Relaxed structures from a DFT study of an adatom of H on free-standing monolayer PdSe2 (pentagonal)

They can include metastable forms and reference structures, such as a clean host or a free molecule. Learned potentials proposed many of the starting structures, and made any amorphous part.

A slab (HPd24Se48, charge +2, net moment 1 μB), relaxed in r2SCAN+rVV10:
73
Lattice="16.9274 11.692 0 -16.9274 11.692 0 0 0 18" pbc="T T F"
Se -1.319 1.483 7.672
Se -2.86 4.344 7.819
Se 2.847 4.341 7.796
Se 4.436 7.244 7.842
Se -1.237 7.255 7.822
Se 14.015 10.122 7.774
Se -14.082 10.17 7.786
Se 2.811 10.163 7.847
Se 8.44 10.164 7.839
Se -1.227 13.078 7.84
Se 4.427 13.08 7.846
Se 10.051 13.096 7.832
Se -2.856 15.993 7.843
Se 2.815 16 7.822
Se 8.443 16.011 7.847
Se -1.238 18.885 7.783
Se 4.446 18.919 7.821
Se -6.866 7.248 7.868
Se 10.055 7.243 7.853
Se -8.482 10.161 7.866
Se -2.848 10.17 7.862
Se -12.454 13.088 7.854
Se -6.866 13.088 7.877
Se -8.483 16.005 7.86
Pd -0.618 3.641 8.523
Pd 13.465 12.391 8.528
Pd -0.668 21.11 8.506
Pd 5.04 3.631 8.616
Pd -9.085 6.547 8.618
Pd 7.844 6.55 8.617
Pd -3.447 6.559 8.615
Pd 2.208 6.553 8.573
Pd -11.894 9.462 8.6
Pd -6.264 9.472 8.635
Pd -0.622 9.475 8.604
Pd 5.028 9.473 8.609
Pd 10.657 9.472 8.604
Pd -14.671 12.426 8.564
Pd -9.08 12.393 8.634
Pd -3.443 12.395 8.626
Pd 2.202 12.392 8.595
Pd 7.843 12.396 8.61
Pd -6.264 15.317 8.626
Pd -0.624 15.311 8.585
Pd 5.028 15.313 8.597
Pd 10.661 15.321 8.603
Pd -3.449 18.228 8.595
Pd 2.212 18.234 8.554
Se 0.012 23.366 8.975
Se -4.047 2.924 9.334
Se 1.618 2.971 9.3
Se -0.018 5.857 9.322
Se 1.598 8.771 9.346
Se 11.266 11.709 9.344
Se 1.598 14.622 9.34
Se -0.007 17.544 9.327
Se 1.584 20.464 9.274
Se -5.663 5.856 9.376
Se 5.628 5.86 9.376
Se -9.688 8.774 9.388
Se -4.042 8.784 9.388
Se 7.247 8.785 9.378
Se -11.29 11.686 9.395
Se -5.66 11.702 9.389
Se -0.017 11.705 9.369
Se 5.627 11.7 9.368
Se -9.675 14.63 9.401
Se -4.045 14.626 9.383
Se 7.244 14.627 9.376
Se 5.621 17.54 9.366
Se -5.662 17.551 9.371
Se -4.055 20.461 9.359
H -0.458 0.372 10.328

A slab (HPd24Se48, charge +1), relaxed in r2SCAN+rVV10:
73
Lattice="16.9274 11.692 0 -16.9274 11.692 0 0 0 18" pbc="T T F"
Se -1.331 1.49 7.681
Se 2.859 4.348 7.833
Se 14.007 10.111 7.813
Se -14.073 10.164 7.842
Se -2.865 4.35 7.855
Se -6.873 7.248 7.949
Se 10.055 7.236 7.94
Se -1.247 7.266 7.88
Se 4.435 7.256 7.906
Se -2.848 10.172 7.949
Se 2.814 10.172 7.917
Se 8.438 10.16 7.923
Se -12.443 13.088 7.916
Se -1.234 13.078 7.948
Se 4.423 13.086 7.932
Se 10.04 13.097 7.894
Se -2.86 15.98 7.939
Se 2.813 15.998 7.925
Se 8.44 16.017 7.944
Se -1.243 18.873 7.856
Se 4.451 18.911 7.914
Se -8.473 10.17 7.969
Se -6.862 13.082 7.981
Se -8.473 16.006 7.953
Pd -0.621 3.641 8.543
Pd -0.671 21.11 8.542
Pd 2.207 6.554 8.621
Pd -14.67 12.427 8.594
Pd 13.463 12.388 8.555
Pd 2.213 18.236 8.643
Pd 5.04 3.634 8.676
Pd -9.085 6.55 8.717
Pd 7.843 6.549 8.702
Pd -3.45 6.558 8.674
Pd -11.894 9.46 8.681
Pd -6.261 9.47 8.729
Pd -0.621 9.474 8.678
Pd 5.027 9.478 8.69
Pd 10.657 9.472 8.678
Pd -9.079 12.397 8.737
Pd -3.445 12.393 8.734
Pd 2.203 12.394 8.689
Pd 7.841 12.393 8.687
Pd -6.262 15.315 8.73
Pd -0.627 15.31 8.686
Pd 5.024 15.314 8.702
Pd 10.662 15.321 8.671
Pd -3.449 18.225 8.676
Se 0.009 23.37 8.972
Se 1.613 2.972 9.322
Se 1.574 20.474 9.332
Se -4.04 2.919 9.372
Se -0.017 5.851 9.356
Se 5.621 5.864 9.445
Se 1.599 8.77 9.419
Se 11.273 11.712 9.399
Se 1.591 14.623 9.449
Se -0.006 17.546 9.409
Se -4.052 20.464 9.423
Se -5.66 5.854 9.456
Se -9.693 8.777 9.48
Se -4.041 8.775 9.474
Se 7.24 8.782 9.459
Se -11.296 11.688 9.474
Se -5.656 11.696 9.506
Se -0.009 11.694 9.459
Se 5.628 11.704 9.462
Se -9.683 14.636 9.485
Se -4.047 14.622 9.5
Se 7.239 14.618 9.464
Se 5.625 17.541 9.473
Se -5.656 17.551 9.468
H -0.468 0.383 10.319

A slab (HPd24Se48, charge +1), relaxed in r2SCAN+rVV10:
73
Lattice="16.9274 11.692 0 -16.9274 11.692 0 0 0 18" pbc="T T F"
Se -14.043 10.26 8.126
Se 4.519 18.895 8.15
Se -1.268 1.421 8.245
Se 2.828 15.94 8.194
Se -1.288 18.94 8.232
H 1.504 19.484 8.197
Se -2.851 4.328 8.297
Se 2.823 4.333 8.306
Se -6.857 7.237 8.297
Se -1.233 7.243 8.302
Se 4.426 7.238 8.337
Se 10.055 7.243 8.348
Se 2.814 10.147 8.307
Se -8.461 10.176 8.27
Se -2.846 10.158 8.298
Se 8.448 10.157 8.346
Se 14.034 10.164 8.316
Se 4.448 13.048 8.281
Se -12.491 13.119 8.285
Se -6.865 13.093 8.32
Se -1.24 13.075 8.276
Se 10.062 13.079 8.322
Se -8.48 16.013 8.337
Se -2.88 15.992 8.294
Se 8.458 16.007 8.294
Pd -11.887 9.468 8.947
Pd 2.254 18.195 8.888
Pd -0.628 3.631 9.034
Pd -9.078 6.549 9.04
Pd -14.727 12.416 8.992
Pd 2.211 12.385 9.028
Pd -0.636 15.311 9
Pd 5.032 15.299 9.016
Pd -0.656 21.188 8.976
Pd 5.031 3.634 9.094
Pd 7.842 6.546 9.11
Pd -3.447 6.553 9.071
Pd 2.199 6.551 9.076
Pd -6.261 9.469 9.06
Pd -0.625 9.472 9.056
Pd 5.025 9.468 9.097
Pd 10.66 9.472 9.116
Pd -9.082 12.395 9.061
Pd -3.446 12.388 9.066
Pd 7.845 12.39 9.087
Pd 13.469 12.402 9.071
Pd -6.265 15.316 9.097
Pd 10.664 15.316 9.073
Pd -3.459 18.23 9.076
Se 1.6 20.511 9.548
Se -0.035 0.037 9.741
Se 1.586 14.62 9.75
Se -0.003 17.541 9.697
Se -4.046 2.941 9.833
Se 1.589 2.934 9.794
Se -5.662 5.856 9.834
Se -0.023 5.853 9.819
Se -9.688 8.786 9.773
Se -4.048 8.781 9.834
Se 1.587 8.779 9.832
Se -11.3 11.68 9.779
Se -5.658 11.694 9.834
Se -0.008 11.704 9.797
Se -4.048 14.612 9.847
Se 7.235 14.628 9.815
Se 5.622 17.542 9.768
Se 5.626 5.857 9.872
Se 7.237 8.776 9.874
Se 5.629 11.699 9.853
Se 11.261 11.711 9.866
Se -9.682 14.619 9.856
Se -5.663 17.543 9.867
Se -4.055 20.459 9.868

A slab (HPd24Se48, charge +1), relaxed in r2SCAN+rVV10:
73
Lattice="16.9274 11.692 0 -16.9274 11.692 0 0 0 18" pbc="T T F"
Se 4.412 7.244 7.842
Se -8.482 16.006 7.836
Se -2.82 4.305 7.941
Se 2.8 4.316 7.878
Se -6.867 7.234 7.875
Se -1.229 7.235 7.885
Se 10.062 7.252 7.85
Se -8.483 10.165 7.856
Se -2.835 10.165 7.869
Se 2.806 10.168 7.854
Se 8.453 10.166 7.861
Se -12.536 13.075 7.91
Se -6.871 13.082 7.853
Se -1.22 13.092 7.89
Se 4.42 13.093 7.872
Se 10.067 13.096 7.888
Se -2.834 16.005 7.913
Se 2.798 16.022 7.939
Se 8.455 16.011 7.892
Se 4.413 18.915 7.937
Se -1.216 1.383 8.015
Se -14.171 10.166 7.984
Se 14.095 10.168 8.021
Se -1.195 18.925 8.045
Pd 5.022 3.624 8.621
Pd -9.083 6.548 8.647
Pd 7.846 6.547 8.598
Pd 2.203 6.552 8.628
Pd -6.268 9.468 8.622
Pd -0.619 9.469 8.632
Pd 5.023 9.472 8.609
Pd 10.66 9.476 8.649
Pd -9.087 12.395 8.62
Pd -3.441 12.394 8.636
Pd 2.206 12.391 8.635
Pd 7.846 12.392 8.628
Pd -6.268 15.312 8.611
Pd -0.603 3.629 8.72
Pd -3.443 6.546 8.659
Pd -11.918 9.463 8.667
Pd 13.481 12.394 8.744
Pd -0.62 15.31 8.691
Pd 5.023 15.316 8.661
Pd 10.666 15.321 8.666
Pd -3.438 18.236 8.693
Pd -14.728 12.412 8.753
Pd 2.21 18.236 8.757
Pd -0.558 21.179 8.81
Se -5.665 5.866 9.42
Se -0.008 5.876 9.423
Se 5.631 5.857 9.358
Se -9.689 8.784 9.386
Se -4.051 8.783 9.39
Se 1.604 8.784 9.385
Se 7.237 8.772 9.371
Se -11.291 11.698 9.412
Se -5.663 11.698 9.38
Se -0.009 11.693 9.399
Se 5.63 11.696 9.383
Se 11.235 11.71 9.438
Se -9.683 14.631 9.374
Se -4.066 14.614 9.408
Se 1.598 14.603 9.438
Se 7.24 14.616 9.403
Se -5.674 17.541 9.374
Se 5.646 17.535 9.442
Se -4.056 2.94 9.464
Se 1.637 2.979 9.475
Se 0.008 17.505 9.53
Se -4.091 20.445 9.476
Se 0.001 0.081 9.601
Se 1.699 20.463 9.601
H -1.111 20.841 10.164

A slab (HPd24Se48, net moment 1 μB), relaxed in r2SCAN+rVV10:
73
Lattice="16.9274 11.692 0 -16.9274 11.692 0 0 0 18" pbc="T T F"
Se -1.301 1.49 7.227
Se -2.891 4.375 7.311
Se -1.234 7.273 7.397
Se 4.395 7.223 7.518
Se -6.893 7.259 7.454
Se -8.507 10.171 7.502
Se -2.847 10.193 7.453
Se 2.814 10.153 7.495
Se 8.476 10.157 7.532
Se -6.895 13.102 7.512
Se -1.225 13.102 7.509
Se 4.423 13.078 7.522
Se 10.079 13.081 7.505
Se -8.487 16.013 7.524
Se 8.436 16.007 7.492
Se 2.759 4.284 7.554
Se 10.07 7.254 7.555
Se -12.618 13.051 7.598
Se -2.812 16.04 7.571
Se 2.808 15.995 7.566
Se 4.399 18.923 7.616
Se 14.258 10.172 7.702
Se -1.159 18.963 7.715
Se -14.19 10.115 7.782
Pd -0.691 3.643 8.081
Pd -3.452 6.581 8.153
Pd -6.277 9.483 8.226
Pd -0.634 9.482 8.207
Pd -3.448 12.409 8.247
Pd 13.559 12.436 8.235
Pd 10.669 15.329 8.211
Pd 4.974 3.6 8.304
Pd -9.084 6.544 8.267
Pd 2.167 6.535 8.255
Pd 7.842 6.545 8.286
Pd 5.025 9.455 8.267
Pd 10.7 9.485 8.299
Pd -9.112 12.397 8.273
Pd 2.205 12.374 8.273
Pd 7.865 12.385 8.277
Pd -6.27 15.325 8.284
Pd -0.612 15.304 8.333
Pd 5.031 15.299 8.301
Pd -11.919 9.454 8.377
Pd 2.218 18.191 8.428
Pd -3.41 18.257 8.361
Pd -14.793 12.365 8.49
Pd -0.545 21.115 8.669
Se -4.012 2.989 8.897
Se -5.65 5.872 8.946
Se -0.079 5.856 8.933
Se 1.457 2.934 9.043
Se 5.618 5.836 9.025
Se -9.674 8.772 9.046
Se -4.054 8.793 8.962
Se 1.567 8.768 8.99
Se 7.238 8.773 9.041
Se -5.665 11.704 9.004
Se -0.022 11.69 9.011
Se 5.644 11.683 9.025
Se 11.331 11.726 9.023
Se -9.717 14.621 9.03
Se -4.056 14.625 9.043
Se 7.257 14.613 9.032
Se -11.315 11.7 9.081
Se 1.607 14.586 9.071
Se -5.645 17.548 9.059
Se 5.655 17.52 9.082
Se -4.032 20.488 9.112
Se 0.003 17.489 9.189
Se 1.665 20.36 9.351
Se 0.071 23.287 9.669
H -16.021 11.066 10.773

A slab (HPd24Se48, net moment 1 μB), relaxed in r2SCAN+rVV10:
73
Lattice="16.9274 11.692 0 -16.9274 11.692 0 0 0 18" pbc="T T F"
Se -1.304 1.498 7.686
Se -2.882 4.38 7.782
Se -6.892 7.267 7.931
Se -1.228 7.279 7.878
Se -2.844 10.2 7.933
Se 4.397 7.224 8.005
Se -8.504 10.178 7.995
Se 2.817 10.153 7.97
Se 8.482 10.158 8.019
Se -6.894 13.107 8.01
Se -1.224 13.108 7.986
Se 4.429 13.08 7.99
Se 10.084 13.084 7.985
Se -8.485 16.016 8.026
Se 2.813 15.996 8.027
Se 8.439 16.013 7.967
Se 2.757 4.281 8.054
Se 10.074 7.258 8.057
Se -12.628 13.054 8.112
Se -2.809 16.051 8.066
Se 4.408 18.928 8.082
Se 14.273 10.177 8.236
Se -1.155 18.975 8.223
Se -14.186 10.125 8.277
Pd -0.685 3.648 8.565
Pd -3.448 6.584 8.625
Pd -9.081 6.549 8.745
Pd 2.168 6.537 8.745
Pd -6.273 9.489 8.712
Pd -0.63 9.487 8.688
Pd 5.027 9.458 8.747
Pd -3.444 12.414 8.733
Pd 2.211 12.377 8.743
Pd 13.558 12.444 8.718
Pd 10.671 15.335 8.683
Pd 4.972 3.603 8.809
Pd 7.844 6.549 8.783
Pd 10.704 9.491 8.797
Pd -9.111 12.401 8.771
Pd 7.869 12.388 8.754
Pd -6.267 15.329 8.782
Pd -0.606 15.308 8.811
Pd 5.035 15.303 8.768
Pd -11.915 9.458 8.861
Pd 2.227 18.189 8.895
Pd -3.406 18.265 8.869
Pd -14.795 12.368 9.026
Pd -0.539 21.12 9.194
Se -4.01 3.002 9.369
Se -5.646 5.878 9.419
Se -0.08 5.863 9.42
Se -4.048 8.794 9.439
Se 5.618 5.842 9.518
Se -9.671 8.773 9.532
Se 1.571 8.774 9.471
Se 7.24 8.78 9.527
Se -5.658 11.706 9.495
Se -0.016 11.696 9.485
Se 5.646 11.688 9.499
Se 11.334 11.737 9.513
Se -9.717 14.623 9.532
Se -4.05 14.629 9.534
Se 1.616 14.59 9.538
Se 7.259 14.617 9.506
Se 1.453 2.944 9.557
Se -11.311 11.699 9.58
Se 5.656 17.524 9.551
Se -5.642 17.551 9.561
Se -4.036 20.491 9.627
Se 0.018 17.487 9.674
Se 1.691 20.35 9.841
H -0.896 0.722 9.998
Se 0.212 23.17 10.314

A slab (HPd24Se48, charge +1), relaxed in HSE06:
73
Lattice="17.0428 11.6918 0 -17.0428 11.6918 0 0 0 17" pbc="T T F"
Se -1.343 1.494 7.205
Se 2.881 4.348 7.328
Se 14.111 10.112 7.29
Se -14.171 10.175 7.294
Se 2.841 15.999 7.33
Se -1.263 18.882 7.296
Se 4.468 18.916 7.325
Se -2.86 4.337 7.351
Se -6.925 7.243 7.375
Se 4.449 7.249 7.38
Se 10.11 7.237 7.391
Se -1.259 7.254 7.359
Se -8.522 10.17 7.387
Se -2.851 10.163 7.378
Se 2.843 10.164 7.365
Se 8.506 10.156 7.379
Se -12.551 13.09 7.385
Se -6.924 13.082 7.4
Se -1.251 13.076 7.361
Se 4.444 13.08 7.355
Se 10.104 13.092 7.354
Se -8.527 16.008 7.398
Se -2.871 15.984 7.355
Se 8.514 16.01 7.372
Pd -0.617 3.648 8.042
Pd 13.551 12.386 8.026
Pd 2.228 18.237 8.036
Pd -0.676 21.113 7.98
Pd 5.075 3.636 8.126
Pd -9.146 6.549 8.109
Pd -3.474 6.558 8.115
Pd 2.22 6.56 8.09
Pd 7.895 6.551 8.137
Pd -11.977 9.462 8.085
Pd -6.305 9.472 8.127
Pd -0.624 9.476 8.107
Pd 5.059 9.479 8.123
Pd 10.726 9.47 8.119
Pd -14.774 12.429 8.059
Pd -9.141 12.397 8.144
Pd -3.468 12.392 8.123
Pd 2.218 12.396 8.09
Pd 7.893 12.395 8.109
Pd -6.307 15.314 8.133
Pd -0.632 15.312 8.074
Pd 5.057 15.316 8.091
Pd 10.734 15.322 8.104
Pd -3.475 18.224 8.092
Se -17.027 11.679 8.424
Se 1.577 20.471 8.729
Se -4.087 2.921 8.814
Se 1.628 2.978 8.788
Se -0.009 5.865 8.816
Se -9.768 8.778 8.848
Se 1.601 8.787 8.842
Se -0.002 11.709 8.84
Se 11.352 11.713 8.825
Se 1.592 14.632 8.812
Se 7.272 14.627 8.845
Se 0.008 17.547 8.785
Se 5.672 17.547 8.835
Se -4.096 20.457 8.843
Se -5.697 5.863 8.857
Se 5.674 5.867 8.871
Se -4.082 8.785 8.863
Se 7.277 8.787 8.873
Se -11.356 11.684 8.873
Se -5.685 11.701 8.876
Se 5.671 11.714 8.853
Se -9.753 14.635 8.888
Se -4.084 14.623 8.867
Se -5.685 17.547 8.862
H -0.416 0.324 9.795

A slab (HPd24Se48, charge +1), relaxed in HSE06:
73
Lattice="17.0428 11.6918 0 -17.0428 11.6918 0 0 0 17" pbc="T T F"
Se -14.125 10.266 7.631
Se 2.859 15.93 7.726
Se -1.298 18.942 7.732
Se 4.538 18.874 7.664
H 1.472 19.531 7.708
Se -1.289 1.425 7.756
Se -2.859 4.326 7.819
Se 2.852 4.332 7.828
Se -6.914 7.23 7.817
Se -1.249 7.24 7.826
Se 2.845 10.142 7.844
Se -8.507 10.171 7.781
Se -2.853 10.152 7.818
Se 14.139 10.162 7.824
Se 4.472 13.041 7.821
Se -12.592 13.114 7.797
Se -6.921 13.09 7.836
Se -1.253 13.067 7.796
Se -2.886 15.985 7.795
Se 8.524 15.999 7.829
Se 4.447 7.236 7.87
Se 10.111 7.241 7.874
Se 8.513 10.152 7.886
Se 10.116 13.074 7.854
Se -8.526 16.011 7.859
Pd -11.967 9.462 8.429
Pd 2.269 18.182 8.36
Pd -0.632 3.634 8.532
Pd -9.138 6.546 8.543
Pd -14.832 12.42 8.486
Pd -9.144 12.392 8.548
Pd 2.227 12.382 8.54
Pd -0.64 15.308 8.487
Pd 5.069 15.294 8.531
Pd -0.664 21.197 8.463
Pd 5.066 3.632 8.588
Pd 7.896 6.544 8.62
Pd -3.47 6.553 8.571
Pd 2.214 6.55 8.583
Pd -6.303 9.467 8.553
Pd -0.628 9.47 8.56
Pd 5.061 9.464 8.616
Pd 10.734 9.47 8.619
Pd -3.467 12.386 8.559
Pd 7.899 12.388 8.607
Pd 13.56 12.403 8.563
Pd -6.305 15.315 8.591
Pd 10.738 15.314 8.578
Pd -3.477 18.227 8.553
Se 1.603 20.518 8.988
Se 0.015 17.545 9.146
Se -0.036 0.048 9.21
Se -9.766 8.79 9.239
Se -11.369 11.676 9.24
Se 1.582 14.621 9.233
Se -4.081 2.942 9.309
Se 1.592 2.938 9.271
Se -5.69 5.859 9.311
Se -0.014 5.857 9.301
Se -4.086 8.784 9.31
Se 1.587 8.78 9.32
Se -5.685 11.696 9.304
Se 0 11.706 9.28
Se 11.353 11.711 9.345
Se -9.758 14.617 9.326
Se -4.081 14.615 9.311
Se 7.277 14.629 9.311
Se -5.681 17.544 9.335
Se 5.676 17.541 9.251
Se -4.086 20.456 9.332
Se 5.674 5.853 9.355
Se 7.277 8.774 9.369
Se 5.679 11.698 9.352

A slab (HPd24Se48, net moment 1 μB), relaxed in HSE06:
73
Lattice="17.0428 11.6918 0 -17.0428 11.6918 0 0 0 17" pbc="T T F"
Se -1.35 1.503 6.754
Se -2.893 4.365 6.845
Se -1.249 7.264 6.927
Se 4.423 7.22 7.035
Se -6.949 7.254 6.965
Se 2.845 10.149 7.009
Se -8.551 10.167 7.017
Se -2.852 10.185 6.966
Se -6.946 13.099 7.021
Se -1.241 13.096 7.014
Se 4.446 13.074 7.038
Se 10.134 13.073 7.03
Se -8.533 16.01 7.04
Se 8.501 16.001 7.007
Se 2.797 4.281 7.066
Se 10.128 7.251 7.073
Se 8.54 10.151 7.056
Se -12.688 13.051 7.102
Se -2.825 16.034 7.077
Se 2.842 15.991 7.069
Se 4.429 18.919 7.13
Se 14.337 10.168 7.206
Se -1.189 18.959 7.203
Se -14.254 10.114 7.28
Pd -0.69 3.646 7.595
Pd 2.19 6.534 7.75
Pd -3.475 6.577 7.653
Pd -6.316 9.481 7.714
Pd -0.634 9.479 7.702
Pd -3.468 12.405 7.734
Pd 13.622 12.435 7.731
Pd 10.736 15.328 7.706
Pd 5.02 3.601 7.796
Pd -9.144 6.542 7.759
Pd 7.897 6.544 7.784
Pd 5.059 9.455 7.764
Pd 10.767 9.483 7.803
Pd -9.165 12.397 7.766
Pd 2.221 12.375 7.76
Pd 7.914 12.382 7.775
Pd -6.309 15.323 7.774
Pd -0.616 15.305 7.81
Pd 5.067 15.299 7.793
Pd -3.438 18.255 7.846
Pd -11.989 9.453 7.871
Pd 2.235 18.192 7.9
Pd -14.863 12.361 7.98
Pd -0.554 21.115 8.129
Se -4.063 2.988 8.379
Se -5.682 5.875 8.415
Se -0.056 5.858 8.416
Se -4.089 8.794 8.432
Se 1.478 2.934 8.514
Se 5.668 5.839 8.501
Se -9.742 8.773 8.519
Se 1.574 8.771 8.461
Se 7.278 8.774 8.519
Se -5.69 11.704 8.467
Se -0.01 11.693 8.475
Se 5.688 11.685 8.501
Se 11.402 11.726 8.516
Se -9.784 14.624 8.505
Se -4.089 14.625 8.506
Se 1.606 14.592 8.527
Se 7.296 14.615 8.506
Se -5.674 17.548 8.53
Se -11.373 11.704 8.55
Se 0.013 17.497 8.63
Se 5.705 17.521 8.552
Se -4.07 20.488 8.586
Se 1.66 20.367 8.79
Se 0.102 23.282 9.091
H 0.868 22.764 10.246

A slab (HPd24Se48, net moment 1 μB), relaxed in HSE06:
73
Lattice="17.0428 11.6918 0 -17.0428 11.6918 0 0 0 17" pbc="T T F"
Se -1.342 1.5 7.217
Se -2.88 4.365 7.298
Se -6.953 7.262 7.419
Se -1.242 7.267 7.387
Se -2.849 10.194 7.426
Se 4.423 7.219 7.529
Se 2.847 10.149 7.486
Se 8.544 10.149 7.543
Se -8.557 10.176 7.5
Se -6.952 13.106 7.513
Se -1.24 13.106 7.493
Se 4.447 13.077 7.513
Se 10.137 13.071 7.499
Se -8.537 16.012 7.549
Se 8.499 16.004 7.465
Se 2.793 4.275 7.575
Se 10.13 7.253 7.581
Se -12.705 13.049 7.638
Se -2.823 16.046 7.581
Se 2.841 15.996 7.555
Se 4.429 18.925 7.622
Se -1.184 18.973 7.737
Se -14.255 10.123 7.814
Se 14.356 10.17 7.756
Pd -0.685 3.649 8.078
Pd -3.472 6.58 8.097
Pd -9.142 6.545 8.225
Pd 2.187 6.535 8.239
Pd -6.317 9.485 8.176
Pd -0.633 9.483 8.167
Pd 5.06 9.457 8.249
Pd -3.467 12.41 8.208
Pd 2.223 12.376 8.236
Pd 7.917 12.384 8.248
Pd 13.625 12.439 8.216
Pd 10.737 15.332 8.157
Pd 5.015 3.602 8.312
Pd 7.896 6.548 8.288
Pd 10.77 9.488 8.303
Pd -9.168 12.401 8.267
Pd -6.31 15.326 8.274
Pd -0.614 15.308 8.304
Pd 5.069 15.302 8.268
Pd -11.987 9.456 8.378
Pd 2.239 18.19 8.402
Pd -3.436 18.262 8.366
Pd -14.872 12.366 8.545
Pd -0.55 21.121 8.687
Se -4.063 3 8.833
Se -5.679 5.879 8.859
Se -0.065 5.866 8.894
Se -4.087 8.794 8.882
Se 1.571 8.776 8.937
Se -5.686 11.703 8.942
Se -0.01 11.695 8.948
Se 1.47 2.949 9.039
Se 5.666 5.843 9.003
Se -9.735 8.771 9.003
Se 7.277 8.781 9.012
Se 5.691 11.69 8.977
Se 11.404 11.737 9
Se -9.785 14.625 9.016
Se -4.088 14.624 8.996
Se 1.61 14.59 9.011
Se 7.301 14.619 8.972
Se -5.674 17.548 9.039
Se 5.713 17.521 9.032
Se -11.369 11.702 9.068
Se 0.02 17.492 9.143
Se -4.077 20.49 9.111
Se 1.679 20.356 9.321
H -0.848 0.743 9.476
Se 0.236 23.165 9.783

A slab (HPd24Se48, charge -1), relaxed in r2SCAN+rVV10:
73
Lattice="16.9274 11.692 0 -16.9274 11.692 0 0 0 18" pbc="T T F"
Se -1.345 1.452 7.231
Se -2.875 4.337 7.332
Se -1.227 7.259 7.364
Se -2.85 10.191 7.411
Se -6.891 7.248 7.474
Se 4.407 7.227 7.5
Se 10.068 7.263 7.547
Se -8.509 10.165 7.506
Se 2.814 10.159 7.486
Se -6.893 13.106 7.49
Se -1.217 13.112 7.48
Se 4.424 13.084 7.547
Se -8.484 16.019 7.519
Se 8.429 16.005 7.516
Se 2.766 4.276 7.551
Se 8.475 10.17 7.56
Se -12.607 13.058 7.591
Se 10.07 13.067 7.564
Se 2.81 16.004 7.586
Se -2.802 16.055 7.553
Se 14.282 10.227 7.732
Se 4.398 18.928 7.657
Se -1.164 18.993 7.735
Se -14.178 10.108 7.809
Pd -0.684 3.633 8.093
Pd -3.442 6.564 8.133
Pd 2.177 6.534 8.23
Pd -6.273 9.482 8.213
Pd -0.639 9.478 8.166
Pd -3.44 12.411 8.206
Pd 10.66 15.323 8.235
Pd 4.984 3.605 8.305
Pd -9.081 6.543 8.295
Pd 7.843 6.548 8.283
Pd 5.019 9.456 8.269
Pd 10.696 9.488 8.321
Pd -9.102 12.397 8.267
Pd 2.201 12.378 8.27
Pd 7.848 12.388 8.316
Pd 13.497 12.441 8.285
Pd -6.263 15.328 8.263
Pd -0.61 15.311 8.323
Pd 5.028 15.303 8.331
Pd -11.908 9.456 8.407
Pd -3.411 18.268 8.353
Pd -14.767 12.365 8.495
Pd 2.214 18.196 8.455
Pd -0.536 21.139 8.694
Se -4.019 2.993 8.937
Se -0.065 5.851 8.907
Se -4.045 8.793 8.932
Se 1.447 2.923 9.032
Se 5.617 5.842 9.019
Se -5.626 5.858 8.95
Se 1.554 8.76 8.958
Se 7.231 8.77 9.046
Se -5.65 11.703 8.969
Se -0.03 11.685 8.981
Se -9.707 14.621 9.027
Se -4.048 14.625 9.008
Se -5.645 17.551 9.041
Se -9.66 8.776 9.07
Se -11.305 11.71 9.081
Se 5.627 11.678 9.055
Se 11.306 11.713 9.105
Se 1.599 14.585 9.074
Se 7.253 14.618 9.065
Se 5.659 17.521 9.114
Se -4.023 20.5 9.103
Se -0.007 17.495 9.192
Se 1.665 20.365 9.384
Se -16.826 11.62 9.672
H -15.98 11.05 10.769

A slab (HPd24Se48, charge -1), relaxed in r2SCAN+rVV10:
73
Lattice="16.9274 11.692 0 -16.9274 11.692 0 0 0 18" pbc="T T F"
Se -1.424 1.523 7.707
Se -2.908 4.396 7.958
Se -1.234 7.282 8.1
Se 2.776 4.275 8.235
Se 4.406 7.229 8.24
Se -6.901 7.264 8.196
Se -2.847 10.2 8.195
Se -6.876 13.108 8.24
Se 10.051 13.076 8.23
Se -8.477 16.017 8.247
Se 8.408 16.014 8.229
Se 10.068 7.258 8.26
Se -8.502 10.169 8.254
Se 2.809 10.16 8.253
Se 8.463 10.167 8.264
Se -12.553 13.06 8.271
Se -1.214 13.106 8.271
Se 4.415 13.085 8.307
Se -2.797 16.042 8.314
Se 2.808 15.998 8.349
Se 14.274 10.21 8.357
Se 4.4 18.927 8.394
Se -1.166 18.963 8.427
Se -14.144 10.097 8.479
Pd -0.711 3.658 8.671
Pd -3.454 6.584 8.85
Pd 2.173 6.523 8.948
Pd -0.636 9.479 8.942
Pd 13.472 12.447 8.853
Pd 10.65 15.333 8.908
H -0.623 0.702 9.005
Pd 4.992 3.605 9.013
Pd -9.084 6.549 9.027
Pd 7.844 6.548 9.006
Pd -6.27 9.486 8.967
Pd 5.02 9.456 9.014
Pd 10.695 9.493 8.999
Pd -9.087 12.401 9.009
Pd -3.441 12.413 8.995
Pd 7.846 12.388 9.025
Pd -6.26 15.333 9.011
Pd -11.89 9.455 9.131
Pd 2.199 12.376 9.05
Pd -0.605 15.309 9.097
Pd 5.03 15.302 9.084
Pd -3.413 18.265 9.067
Pd -14.711 12.342 9.16
Pd 2.213 18.205 9.19
Pd -0.532 21.131 9.34
Se -4.02 2.997 9.546
Se 1.414 2.887 9.647
Se -0.073 5.822 9.59
Se -5.638 5.858 9.653
Se 1.558 8.742 9.715
Se -4.048 8.789 9.699
Se -5.657 11.706 9.739
Se 11.316 11.726 9.748
Se 5.62 5.839 9.75
Se -9.651 8.777 9.821
Se 7.238 8.769 9.769
Se -11.294 11.716 9.8
Se -0.027 11.68 9.773
Se 5.637 11.677 9.796
Se -9.704 14.626 9.756
Se -4.051 14.633 9.782
Se 7.262 14.617 9.792
Se -5.647 17.564 9.774
Se -4.015 20.515 9.772
Se 1.603 14.589 9.851
Se -0.011 17.51 9.93
Se 5.659 17.524 9.857
Se 1.662 20.398 10.068
Se -16.753 11.58 10.293
